Relaxed structures from a DFT study of O on S's site in free-standing monolayer WSSe (Janus 2H)

They can include metastable forms and reference structures, such as a clean host or a free molecule. Learned potentials proposed many of the starting structures, and made any amorphous part.

A slab (OS35Se36W36, charge +2), relaxed in r2SCAN+rVV10:
108
Lattice="19.4011 0 0 -9.7005 16.8018 0 0 0 19" pbc="T T F"
Se 0 1.865 7.779
Se 3.236 1.879 7.945
Se 16.169 1.876 7.941
Se -1.626 4.663 7.942
Se 1.63 4.66 7.946
Se -8.09 15.859 7.941
Se 8.094 15.862 7.941
Se 6.47 1.867 7.983
Se 9.7 1.867 7.991
Se 12.935 1.869 7.983
Se 4.856 4.668 7.983
Se 8.086 4.669 7.997
Se 11.318 4.666 7.995
Se 14.544 4.669 7.981
Se -3.233 7.464 7.983
Se 0 7.469 7.966
Se 3.237 7.466 7.983
Se 6.471 7.465 7.996
Se 9.7 7.465 8.001
Se 12.933 7.468 7.995
Se -4.853 10.264 7.991
Se -1.617 10.268 7.982
Se 1.62 10.265 7.983
Se 4.852 10.264 7.991
Se 8.085 10.265 7.994
Se 11.319 10.263 7.994
Se -6.468 13.066 7.982
Se -3.232 13.064 7.982
Se 0 13.066 7.982
Se 3.235 13.066 7.982
Se 6.472 13.064 7.982
Se 9.7 13.058 7.98
Se -4.848 15.865 7.965
Se -1.615 15.869 7.983
Se 1.618 15.867 7.982
Se 4.847 15.864 7.964
W 3.216 0.012 9.643
W 16.183 0.007 9.642
W 0.005 0.079 9.584
W -1.545 2.762 9.585
W 1.539 2.753 9.589
W 0.004 5.577 9.644
W 12.943 0.002 9.675
W 4.839 2.795 9.672
W 8.08 2.802 9.69
W 11.32 2.796 9.69
W 14.575 2.796 9.669
W 3.225 5.59 9.672
W 6.46 5.594 9.693
W 9.706 5.595 9.698
W 12.939 5.601 9.691
W 16.175 5.581 9.67
W -4.842 8.394 9.689
W -1.613 8.396 9.676
W 1.61 8.389 9.677
W 4.852 8.394 9.69
W 8.083 8.405 9.698
W 11.317 8.398 9.697
W -6.468 11.209 9.689
W -3.236 11.197 9.684
W 0.004 11.196 9.681
W 3.235 11.204 9.685
W 6.466 11.202 9.689
W 9.705 11.203 9.69
W -4.851 14.005 9.676
W -1.617 14.004 9.681
W 1.616 13.999 9.681
W 4.859 14.005 9.675
W 8.093 14.021 9.669
W 11.306 14.014 9.669
W -3.245 16.799 9.677
W 0.005 16.798 9.685
O -0.001 1.864 10.612
S 3.158 1.872 11.155
S 6.449 1.862 11.202
S 9.701 1.862 11.212
S 12.958 1.864 11.199
S 16.246 1.87 11.156
S -1.584 4.596 11.156
S 1.585 4.596 11.156
S 4.832 4.655 11.202
S 8.08 4.663 11.218
S 11.325 4.66 11.218
S 14.568 4.655 11.2
S -3.219 7.447 11.2
S -0.001 7.437 11.189
S 3.222 7.451 11.202
S 6.463 7.463 11.218
S 9.701 7.466 11.221
S 12.942 7.465 11.217
S -4.848 10.267 11.211
S -1.614 10.261 11.204
S 1.617 10.259 11.204
S 4.848 10.268 11.211
S 8.084 10.275 11.217
S 11.32 10.273 11.216
S -6.476 13.088 11.2
S -3.236 13.071 11.204
S 0 13.066 11.206
S 3.24 13.074 11.204
S 6.479 13.086 11.199
S 9.701 13.086 11.199
S -8.127 15.929 11.155
S -4.876 15.879 11.188
S -1.623 15.869 11.204
S 1.626 15.867 11.204
S 4.875 15.881 11.187
S 8.128 15.932 11.155

A slab (OS35Se36W36, charge +2, net moment 2 μB), relaxed in r2SCAN+rVV10:
108
Lattice="19.4011 0 0 -9.7005 16.8018 0 0 0 19" pbc="T T F"
Se -0.001 1.867 7.775
Se 3.237 1.879 7.938
Se 16.166 1.876 7.935
Se -1.626 4.664 7.935
Se 1.628 4.66 7.936
Se -8.093 15.859 7.938
Se 8.095 15.862 7.937
Se 6.468 1.867 7.979
Se 9.699 1.87 7.989
Se 12.936 1.87 7.978
Se 4.856 4.671 7.976
Se 8.088 4.67 7.994
Se 11.316 4.666 7.993
Se 14.542 4.672 7.976
Se -3.235 7.464 7.978
Se -0.002 7.471 7.962
Se 3.238 7.467 7.979
Se 6.47 7.466 7.993
Se 9.699 7.468 7.999
Se 12.934 7.469 7.993
Se -4.854 10.267 7.989
Se -1.616 10.269 7.981
Se 1.619 10.266 7.981
Se 4.851 10.267 7.99
Se 8.087 10.266 7.993
Se 11.317 10.263 7.994
Se -6.467 13.067 7.979
Se -3.233 13.064 7.982
Se -0.001 13.069 7.982
Se 3.236 13.067 7.981
Se 6.47 13.064 7.979
Se 9.699 13.061 7.977
Se -4.848 15.867 7.96
Se -1.614 15.87 7.982
Se 1.616 15.867 7.981
Se 4.846 15.868 7.963
W 3.214 0.011 9.638
W 16.189 0.008 9.638
W 0.002 0.087 9.581
W -1.549 2.761 9.577
W 1.543 2.755 9.581
W 0.005 5.579 9.638
W 9.705 0.002 9.683
W 12.94 0.004 9.673
W 4.838 2.801 9.666
W 8.076 2.801 9.687
W 11.324 2.795 9.687
W 14.573 2.802 9.665
W -3.224 5.581 9.664
W 3.221 5.587 9.665
W 6.462 5.594 9.689
W 9.705 5.6 9.696
W 12.935 5.6 9.688
W -4.842 8.398 9.687
W -1.617 8.394 9.673
W 1.613 8.388 9.673
W 4.851 8.397 9.688
W 8.079 8.404 9.696
W 11.32 8.397 9.696
W -6.472 11.208 9.688
W -3.233 11.196 9.684
W 0.004 11.2 9.68
W 3.23 11.203 9.684
W 6.471 11.202 9.688
W 9.704 11.209 9.689
W -8.091 14.012 9.666
W -4.853 14.012 9.674
W -1.621 14.004 9.681
W 1.62 13.998 9.68
W 4.86 14.01 9.674
W 8.089 14.019 9.666
W -3.244 16.799 9.673
O -0.004 1.869 10.616
S 3.159 1.875 11.155
S 6.445 1.862 11.203
S 9.698 1.866 11.214
S 12.961 1.867 11.203
S 16.246 1.871 11.156
S -1.581 4.597 11.155
S 1.583 4.593 11.157
S 4.829 4.657 11.202
S 8.081 4.664 11.22
S 11.325 4.659 11.22
S 14.567 4.657 11.201
S -3.22 7.444 11.203
S -0.003 7.437 11.188
S 3.224 7.449 11.203
S 6.461 7.461 11.221
S 9.698 7.468 11.225
S 12.945 7.466 11.22
S -4.851 10.27 11.215
S -1.611 10.261 11.207
S 1.616 10.255 11.208
S 4.846 10.27 11.214
S 8.086 10.276 11.221
S 11.319 10.271 11.22
S -6.474 13.09 11.204
S -3.239 13.07 11.207
S -0.002 13.069 11.209
S 3.243 13.075 11.208
S 6.478 13.086 11.203
S 9.698 13.091 11.203
S -8.128 15.929 11.155
S -4.879 15.885 11.19
S -1.622 15.873 11.207
S 1.626 15.867 11.207
S 4.875 15.886 11.188
S 8.131 15.935 11.157

A slab (OS35Se36W36, charge +1, net moment 1 μB), relaxed in r2SCAN+rVV10:
108
Lattice="19.4011 0 0 -9.7005 16.8018 0 0 0 19" pbc="T T F"
Se 0 1.865 7.777
Se 3.236 1.878 7.939
Se 16.167 1.877 7.937
Se -1.627 4.662 7.937
Se 1.629 4.661 7.938
Se -8.092 15.86 7.938
Se 8.094 15.86 7.937
Se 6.469 1.868 7.98
Se 9.701 1.868 7.99
Se 12.935 1.869 7.98
Se 4.858 4.67 7.977
Se 8.087 4.668 7.994
Se 11.316 4.667 7.994
Se 14.544 4.67 7.977
Se -3.235 7.465 7.98
Se 0 7.47 7.963
Se 3.237 7.466 7.98
Se 6.471 7.467 7.994
Se 9.701 7.466 8
Se 12.932 7.468 7.994
Se -4.852 10.265 7.99
Se -1.617 10.268 7.982
Se 1.619 10.267 7.982
Se 4.853 10.265 7.99
Se 8.085 10.265 7.994
Se 11.318 10.264 7.994
Se -6.469 13.065 7.98
Se -3.233 13.065 7.982
Se 0 13.067 7.983
Se 3.235 13.066 7.982
Se 6.471 13.065 7.98
Se 9.701 13.058 7.977
Se -4.847 15.865 7.963
Se -1.615 15.868 7.982
Se 1.617 15.868 7.982
Se 4.847 15.865 7.962
W 3.215 0.01 9.638
W 16.186 0.009 9.638
W 0.002 0.081 9.58
W -1.545 2.759 9.58
W 1.544 2.756 9.581
W 0.002 5.577 9.638
W 6.458 0 9.674
W 9.702 -0.001 9.683
W 12.944 0.001 9.673
W 4.834 2.798 9.666
W 8.079 2.799 9.687
W 11.322 2.798 9.687
W 14.571 2.799 9.665
W -3.225 5.583 9.665
W 3.225 5.585 9.665
W 6.463 5.596 9.689
W 9.702 5.597 9.696
W 12.939 5.598 9.688
W -4.845 8.395 9.687
W -1.613 8.392 9.673
W 1.613 8.39 9.673
W 4.848 8.395 9.687
W 8.083 8.402 9.696
W 11.319 8.4 9.696
W -6.468 11.206 9.687
W -3.234 11.199 9.683
W 0.002 11.198 9.68
W 3.235 11.201 9.683
W 6.469 11.205 9.687
W 9.702 11.204 9.689
W -8.093 14.016 9.665
W -4.855 14.007 9.674
W -1.618 14.002 9.68
W 1.619 14.001 9.68
W 4.858 14.007 9.673
W 8.094 14.018 9.665
O -0.001 1.866 10.616
S 3.157 1.872 11.154
S 6.445 1.864 11.201
S 9.701 1.863 11.212
S 12.959 1.865 11.2
S 16.246 1.872 11.155
S -1.583 4.596 11.155
S 1.584 4.596 11.154
S 4.833 4.655 11.2
S 8.079 4.662 11.218
S 11.324 4.661 11.218
S 14.569 4.656 11.2
S -3.22 7.446 11.201
S 0 7.435 11.187
S 3.222 7.447 11.201
S 6.462 7.463 11.218
S 9.701 7.466 11.223
S 12.942 7.464 11.218
S -4.848 10.267 11.212
S -1.614 10.259 11.205
S 1.616 10.258 11.205
S 4.849 10.268 11.212
S 8.084 10.274 11.218
S 11.319 10.274 11.218
S -6.477 13.088 11.201
S -3.239 13.072 11.205
S 0.001 13.067 11.207
S 3.241 13.073 11.205
S 6.479 13.088 11.201
S 9.701 13.088 11.2
S -8.127 15.931 11.155
S -4.877 15.882 11.187
S -1.624 15.87 11.205
S 1.626 15.869 11.205
S 4.878 15.883 11.187
S 8.128 15.932 11.155

A slab (OS35Se36W36), relaxed in r2SCAN+rVV10:
108
Lattice="19.4011 0 0 -9.7005 16.8018 0 0 0 19" pbc="T T F"
Se 0.001 1.866 7.781
Se 3.234 1.878 7.935
Se 16.168 1.878 7.934
Se -1.627 4.66 7.934
Se 1.628 4.66 7.935
Se -8.094 15.862 7.935
Se 8.095 15.862 7.934
Se 6.465 1.87 7.976
Se 9.701 1.869 7.986
Se 12.937 1.87 7.976
Se 4.857 4.67 7.972
Se 8.086 4.667 7.989
Se 11.316 4.667 7.989
Se 14.545 4.67 7.971
Se -3.235 7.463 7.976
Se 0 7.468 7.961
Se 3.236 7.463 7.976
Se 6.469 7.467 7.989
Se 9.701 7.467 7.993
Se 12.933 7.468 7.989
Se -4.852 10.266 7.987
Se -1.618 10.266 7.98
Se 1.619 10.266 7.98
Se 4.853 10.266 7.986
Se 8.084 10.265 7.989
Se 11.318 10.265 7.989
Se -6.471 13.067 7.977
Se -3.235 13.067 7.981
Se 0 13.067 7.982
Se 3.236 13.067 7.98
Se 6.472 13.067 7.976
Se 9.701 13.06 7.972
Se -4.849 15.867 7.961
Se -1.617 15.87 7.981
Se 1.617 15.87 7.98
Se 4.85 15.867 7.961
W 3.213 0.011 9.636
W 16.189 0.011 9.635
W 0 0.082 9.579
W -1.545 2.758 9.578
W 1.546 2.758 9.579
W 0 5.576 9.635
W 6.457 0.003 9.671
W 9.701 0.001 9.68
W 12.945 0.003 9.67
W 4.831 2.802 9.661
W 8.078 2.799 9.683
W 11.324 2.799 9.682
W 14.571 2.801 9.661
W 3.226 5.582 9.661
W 6.463 5.598 9.683
W 9.701 5.599 9.689
W 12.939 5.598 9.682
W 16.176 5.582 9.661
W -4.846 8.395 9.682
W -1.614 8.389 9.67
W 1.615 8.389 9.67
W 4.847 8.395 9.682
W 8.083 8.401 9.689
W 11.319 8.401 9.689
W -6.469 11.206 9.683
W -3.234 11.2 9.68
W 0 11.198 9.678
W 3.235 11.2 9.68
W 6.47 11.206 9.682
W 9.701 11.205 9.683
W -4.858 14.008 9.671
W -1.619 14.002 9.678
W 1.62 14.002 9.678
W 4.859 14.008 9.67
W 8.096 14.017 9.661
W 11.306 14.017 9.661
O 0 1.866 10.627
S 3.156 1.873 11.158
S 6.443 1.867 11.202
S 9.701 1.866 11.211
S 12.96 1.867 11.201
S 16.246 1.873 11.158
S -1.583 4.595 11.158
S 1.584 4.595 11.158
S 4.833 4.656 11.201
S 8.078 4.663 11.215
S 11.324 4.663 11.215
S 14.569 4.656 11.2
S -3.221 7.445 11.201
S 0 7.433 11.187
S 3.222 7.445 11.201
S 6.461 7.464 11.215
S 9.701 7.467 11.219
S 12.941 7.463 11.215
S -4.849 10.267 11.211
S -1.615 10.257 11.204
S 1.616 10.257 11.204
S 4.85 10.267 11.211
S 8.084 10.274 11.215
S 11.318 10.274 11.215
S -6.48 13.089 11.202
S -3.241 13.073 11.205
S 0.001 13.067 11.206
S 3.242 13.073 11.204
S 6.481 13.089 11.201
S 9.701 13.088 11.201
S -8.129 15.932 11.158
S -4.879 15.885 11.188
S -1.625 15.872 11.204
S 1.626 15.872 11.204
S 4.88 15.885 11.187
S 8.129 15.932 11.158

A slab (OS35Se36W36), relaxed in HSE06:
108
Lattice="19.3317 0 0 -9.6658 16.7417 0 0 0 19" pbc="T T F"
Se 0.001 1.86 7.785
Se 3.222 1.872 7.937
Se 16.111 1.872 7.934
Se -1.621 4.644 7.935
Se 1.622 4.644 7.935
Se -8.064 15.806 7.937
Se 8.067 15.805 7.935
Se 6.443 1.864 7.979
Se 9.666 1.863 7.99
Se 12.889 1.863 7.977
Se 4.84 4.654 7.973
Se 8.057 4.652 7.993
Se 11.275 4.652 7.992
Se 14.492 4.654 7.973
Se -3.225 7.438 7.978
Se 0 7.443 7.962
Se 3.225 7.438 7.978
Se 6.446 7.442 7.992
Se 9.666 7.44 7.998
Se 12.886 7.442 7.993
Se -4.836 10.23 7.991
Se -1.613 10.231 7.984
Se 1.612 10.231 7.983
Se 4.835 10.229 7.989
Se 8.055 10.228 7.992
Se 11.277 10.229 7.993
Se -6.447 13.02 7.98
Se -3.224 13.02 7.985
Se -0.001 13.021 7.986
Se 3.223 13.02 7.983
Se 6.448 13.02 7.977
Se 9.666 13.013 7.974
Se -4.831 15.81 7.964
Se -1.611 15.813 7.985
Se 1.61 15.813 7.983
Se 4.831 15.81 7.961
W 3.202 0.012 9.633
W 16.13 0.011 9.63
W 0.001 0.081 9.576
W -1.541 2.75 9.575
W 1.541 2.75 9.576
W 0 5.558 9.631
W 6.433 0.003 9.669
W 9.666 0.001 9.679
W 12.899 0.003 9.667
W 4.814 2.793 9.658
W 8.049 2.789 9.681
W 11.284 2.789 9.68
W 14.52 2.792 9.656
W 3.214 5.563 9.657
W 6.44 5.578 9.681
W 9.666 5.579 9.688
W 12.892 5.578 9.68
W 16.118 5.562 9.657
W -4.829 8.365 9.681
W -1.609 8.36 9.668
W 1.608 8.36 9.667
W 4.829 8.366 9.68
W 8.054 8.371 9.688
W 11.278 8.371 9.689
W -6.447 11.167 9.682
W -3.223 11.16 9.68
W 0 11.158 9.676
W 3.223 11.16 9.678
W 6.446 11.167 9.68
W 9.665 11.166 9.681
W -4.841 13.959 9.67
W -1.614 13.953 9.677
W 1.613 13.953 9.676
W 4.841 13.959 9.667
W 8.066 13.967 9.657
W 11.265 13.968 9.658
O 0.001 1.86 10.615
S 16.187 1.866 11.149
S -1.579 4.581 11.15
S 8.099 15.874 11.15
S 3.146 1.868 11.151
S 6.419 1.862 11.195
S 9.667 1.86 11.205
S 12.914 1.861 11.193
S 1.578 4.581 11.15
S 4.815 4.641 11.194
S 8.049 4.647 11.21
S 11.284 4.646 11.209
S 14.517 4.639 11.193
S -3.21 7.417 11.194
S 0 7.407 11.18
S 3.21 7.419 11.194
S 6.437 7.437 11.209
S 9.666 7.44 11.215
S 12.894 7.436 11.21
S -4.833 10.23 11.206
S -1.61 10.22 11.199
S 1.61 10.221 11.198
S 4.833 10.231 11.204
S 8.054 10.238 11.21
S 11.276 10.238 11.21
S -6.458 13.043 11.196
S -3.23 13.027 11.2
S 0 13.021 11.201
S 3.231 13.027 11.198
S 6.457 13.043 11.194
S 9.665 13.042 11.194
S -4.862 15.829 11.182
S -1.62 15.816 11.199
S 1.621 15.816 11.198
S 4.863 15.828 11.179
S -8.099 15.875 11.151

A slab (OS35Se36W36, charge -1, net moment 1 μB), relaxed in r2SCAN+rVV10:
108
Lattice="19.4011 0 0 -9.7005 16.8018 0 0 0 19" pbc="T T F"
Se 0.002 1.867 7.777
Se 3.236 1.88 7.935
Se 16.167 1.878 7.934
Se -1.627 4.663 7.935
Se 1.629 4.664 7.936
Se -8.092 15.861 7.936
Se 8.094 15.86 7.935
Se 6.467 1.87 7.982
Se 9.701 1.87 7.993
Se 12.936 1.871 7.981
Se 4.859 4.672 7.977
Se 8.087 4.668 7.997
Se 11.317 4.668 7.997
Se 14.545 4.671 7.977
Se -3.235 7.465 7.981
Se 0.001 7.472 7.964
Se 3.237 7.466 7.981
Se 6.47 7.469 7.997
Se 9.701 7.467 8.002
Se 12.933 7.469 7.996
Se -4.852 10.267 7.994
Se -1.618 10.268 7.986
Se 1.619 10.268 7.986
Se 4.853 10.267 7.994
Se 8.085 10.264 7.996
Se 11.318 10.265 7.997
Se -6.469 13.066 7.981
Se -3.233 13.067 7.986
Se 0 13.069 7.987
Se 3.234 13.067 7.985
Se 6.471 13.066 7.98
Se 9.702 13.059 7.975
Se -4.848 15.867 7.966
Se -1.616 15.87 7.987
Se 1.617 15.87 7.986
Se 4.849 15.867 7.964
W 3.213 0.014 9.633
W 16.188 0.013 9.633
W 0.001 0.083 9.575
W -1.546 2.759 9.573
W 1.546 2.76 9.575
W 0 5.579 9.635
W 6.457 0.003 9.674
W 9.701 0.002 9.685
W 12.946 0.003 9.672
W 4.831 2.801 9.664
W 8.079 2.799 9.687
W 11.324 2.799 9.686
W 14.574 2.8 9.663
W -3.222 5.582 9.662
W 3.226 5.583 9.661
W 6.464 5.599 9.688
W 9.702 5.599 9.697
W 12.939 5.599 9.686
W -4.846 8.396 9.688
W -1.613 8.39 9.672
W 1.615 8.391 9.673
W 4.848 8.395 9.688
W 8.084 8.401 9.695
W 11.319 8.4 9.696
W -6.469 11.207 9.686
W -3.234 11.202 9.684
W 0.001 11.199 9.682
W 3.234 11.202 9.683
W 6.471 11.207 9.687
W 9.7 11.207 9.688
W -4.856 14.008 9.674
W -1.618 14.002 9.681
W 1.62 14.002 9.681
W 4.858 14.008 9.673
W 8.096 14.015 9.66
W 11.306 14.016 9.661
O 0 1.868 10.618
S 3.153 1.875 11.154
S 6.442 1.867 11.202
S 9.701 1.867 11.213
S 12.961 1.866 11.2
S 16.25 1.873 11.154
S -1.582 4.594 11.153
S 1.584 4.595 11.153
S 4.831 4.658 11.2
S 8.078 4.662 11.217
S 11.326 4.662 11.217
S 14.571 4.657 11.199
S -3.219 7.444 11.201
S 0.001 7.435 11.186
S 3.221 7.444 11.201
S 6.462 7.464 11.218
S 9.701 7.468 11.223
S 12.941 7.463 11.218
S -4.849 10.269 11.212
S -1.615 10.257 11.205
S 1.617 10.258 11.205
S 4.85 10.269 11.212
S 8.084 10.274 11.218
S 11.319 10.275 11.217
S -6.48 13.09 11.201
S -3.24 13.074 11.206
S 0.001 13.069 11.208
S 3.242 13.074 11.205
S 6.482 13.09 11.2
S 9.701 13.091 11.199
S -8.129 15.933 11.152
S -4.882 15.887 11.185
S -1.626 15.872 11.205
S 1.628 15.873 11.204
S 4.882 15.886 11.184
S 8.13 15.932 11.151

A slab (OS35Se36W36, charge -2), relaxed in r2SCAN+rVV10:
108
Lattice="19.4011 0 0 -9.7005 16.8018 0 0 0 19" pbc="T T F"
Se 0 1.868 7.774
Se 3.238 1.88 7.937
Se 16.164 1.88 7.937
Se -1.629 4.665 7.937
Se 1.63 4.665 7.937
Se -8.092 15.86 7.937
Se 8.093 15.86 7.937
Se 6.468 1.871 7.985
Se 9.701 1.87 8.001
Se 12.934 1.871 7.985
Se 4.86 4.673 7.982
Se 8.087 4.669 8.004
Se 11.315 4.669 8.004
Se 14.543 4.673 7.982
Se -3.236 7.467 7.985
Se 0.001 7.472 7.969
Se 3.237 7.467 7.985
Se 6.47 7.47 8.004
Se 9.701 7.468 8.008
Se 12.932 7.47 8.004
Se -4.852 10.267 8
Se -1.617 10.269 7.992
Se 1.618 10.269 7.992
Se 4.853 10.267 8
Se 8.084 10.265 8.004
Se 11.318 10.265 8.004
Se -6.469 13.067 7.985
Se -3.233 13.068 7.992
Se 0 13.069 7.992
Se 3.234 13.068 7.992
Se 6.47 13.067 7.985
Se 9.701 13.059 7.982
Se -4.847 15.867 7.969
Se -1.616 15.87 7.993
Se 1.617 15.87 7.992
Se 4.848 15.867 7.969
W 3.212 0.013 9.634
W 16.19 0.013 9.634
W 0.001 0.085 9.572
W -1.544 2.759 9.572
W 1.544 2.759 9.572
W 0 5.576 9.634
W 6.457 0.006 9.675
W 9.701 0.001 9.688
W 12.945 0.006 9.675
W 4.832 2.801 9.664
W 8.076 2.799 9.691
W 11.326 2.799 9.691
W 14.57 2.801 9.664
W -3.224 5.585 9.664
W 3.225 5.585 9.664
W 6.464 5.599 9.691
W 9.701 5.603 9.7
W 12.939 5.599 9.691
W -4.844 8.396 9.691
W -1.615 8.39 9.675
W 1.616 8.39 9.675
W 4.845 8.396 9.691
W 8.085 8.401 9.7
W 11.317 8.401 9.7
W -6.469 11.21 9.691
W -3.233 11.202 9.688
W 0 11.202 9.685
W 3.234 11.202 9.688
W 6.47 11.21 9.691
W 9.701 11.206 9.691
W -8.092 14.019 9.663
W -4.859 14.009 9.675
W -1.616 14.002 9.685
W 1.617 14.002 9.685
W 4.86 14.009 9.675
W 8.093 14.019 9.663
O 0.001 1.867 10.614
S 3.153 1.876 11.149
S 16.249 1.876 11.149
S -1.583 4.593 11.15
S 1.584 4.593 11.15
S -8.131 15.936 11.149
S 8.133 15.936 11.149
S 6.44 1.868 11.202
S 9.701 1.867 11.213
S 12.962 1.868 11.202
S 4.83 4.656 11.198
S 8.078 4.663 11.218
S 11.324 4.663 11.218
S 14.572 4.656 11.198
S -3.219 7.445 11.202
S 0 7.431 11.183
S 3.221 7.445 11.202
S 6.46 7.465 11.218
S 9.701 7.468 11.226
S 12.942 7.465 11.218
S -4.849 10.269 11.213
S -1.614 10.257 11.205
S 1.615 10.258 11.205
S 4.85 10.269 11.213
S 8.084 10.277 11.218
S 11.318 10.277 11.218
S -6.48 13.092 11.202
S -3.242 13.076 11.205
S 0 13.069 11.21
S 3.243 13.076 11.205
S 6.481 13.092 11.202
S 9.701 13.093 11.198
S -4.882 15.888 11.183
S -1.627 15.873 11.205
S 1.628 15.873 11.205
S 4.883 15.888 11.183

A slab (OS35Se36W36), relaxed in rev-vdW-DF2:
108
Lattice="19.4273 0 0 -9.7137 16.8245 0 0 0 19" pbc="T T F"
Se 0 1.869 7.766
Se 3.239 1.881 7.919
Se 16.188 1.881 7.918
Se -1.63 4.669 7.918
Se 1.63 4.668 7.919
Se 0 7.48 7.945
Se -8.104 15.883 7.919
Se -4.855 15.889 7.946
Se 4.855 15.889 7.945
Se 8.104 15.883 7.919
Se 6.475 1.873 7.961
Se 9.714 1.872 7.972
Se 12.952 1.873 7.96
Se 4.864 4.677 7.956
Se 8.096 4.675 7.974
Se 11.331 4.675 7.974
Se 14.564 4.677 7.956
Se -3.24 7.475 7.961
Se 3.24 7.475 7.961
Se 6.478 7.478 7.974
Se 9.714 7.478 7.979
Se 12.95 7.479 7.974
Se -4.859 10.281 7.972
Se -1.621 10.281 7.966
Se 1.62 10.281 7.966
Se 4.859 10.28 7.972
Se 8.095 10.279 7.974
Se 11.332 10.28 7.975
Se -6.479 13.085 7.961
Se -3.239 13.085 7.966
Se 0 13.086 7.967
Se 3.239 13.085 7.966
Se 6.479 13.085 7.961
Se 9.714 13.078 7.956
Se -1.619 15.891 7.966
Se 1.618 15.891 7.966
W 3.218 0.011 9.636
W 16.209 0.011 9.636
W 0 0.081 9.581
W -1.549 2.764 9.58
W 1.549 2.764 9.581
W 0 5.586 9.636
W 6.465 0.003 9.673
W 9.714 0.001 9.683
W 12.962 0.003 9.672
W 4.838 2.806 9.663
W 8.089 2.803 9.685
W 11.339 2.803 9.685
W 14.59 2.806 9.662
W -3.23 5.591 9.662
W 3.23 5.591 9.662
W 6.472 5.606 9.685
W 9.714 5.607 9.692
W 12.956 5.606 9.685
W -4.853 8.407 9.685
W -1.617 8.402 9.672
W 1.616 8.402 9.672
W 4.853 8.407 9.685
W 8.094 8.413 9.692
W 11.334 8.413 9.692
W -6.478 11.222 9.685
W -3.239 11.216 9.683
W 0 11.213 9.68
W 3.239 11.216 9.682
W 6.478 11.222 9.685
W 9.714 11.221 9.685
W -8.106 14.036 9.663
W -4.865 14.028 9.673
W -1.621 14.022 9.681
W 1.621 14.022 9.68
W 4.865 14.028 9.672
W 8.106 14.036 9.662
O 0 1.87 10.637
S 3.162 1.877 11.17
S 6.451 1.87 11.215
S 9.714 1.869 11.225
S 12.977 1.87 11.214
S 16.265 1.877 11.17
S -1.587 4.604 11.17
S 1.587 4.604 11.17
S 4.839 4.663 11.213
S 8.089 4.67 11.229
S 11.339 4.67 11.229
S 14.588 4.663 11.213
S 0 7.444 11.2
S -3.226 7.455 11.214
S 3.226 7.456 11.214
S 6.47 7.474 11.229
S 9.714 7.478 11.234
S 12.958 7.474 11.229
S -4.857 10.282 11.225
S -1.618 10.271 11.218
S 1.618 10.271 11.218
S 4.856 10.282 11.225
S 8.094 10.289 11.229
S 11.333 10.289 11.229
S -6.489 13.107 11.215
S -3.246 13.092 11.218
S 0 13.086 11.221
S 3.246 13.092 11.218
S 6.489 13.107 11.214
S 9.713 13.106 11.213
S -4.886 15.907 11.201
S -1.628 15.894 11.218
S 1.628 15.894 11.218
S 4.886 15.907 11.2
S -8.139 15.952 11.17
S 8.139 15.952 11.17
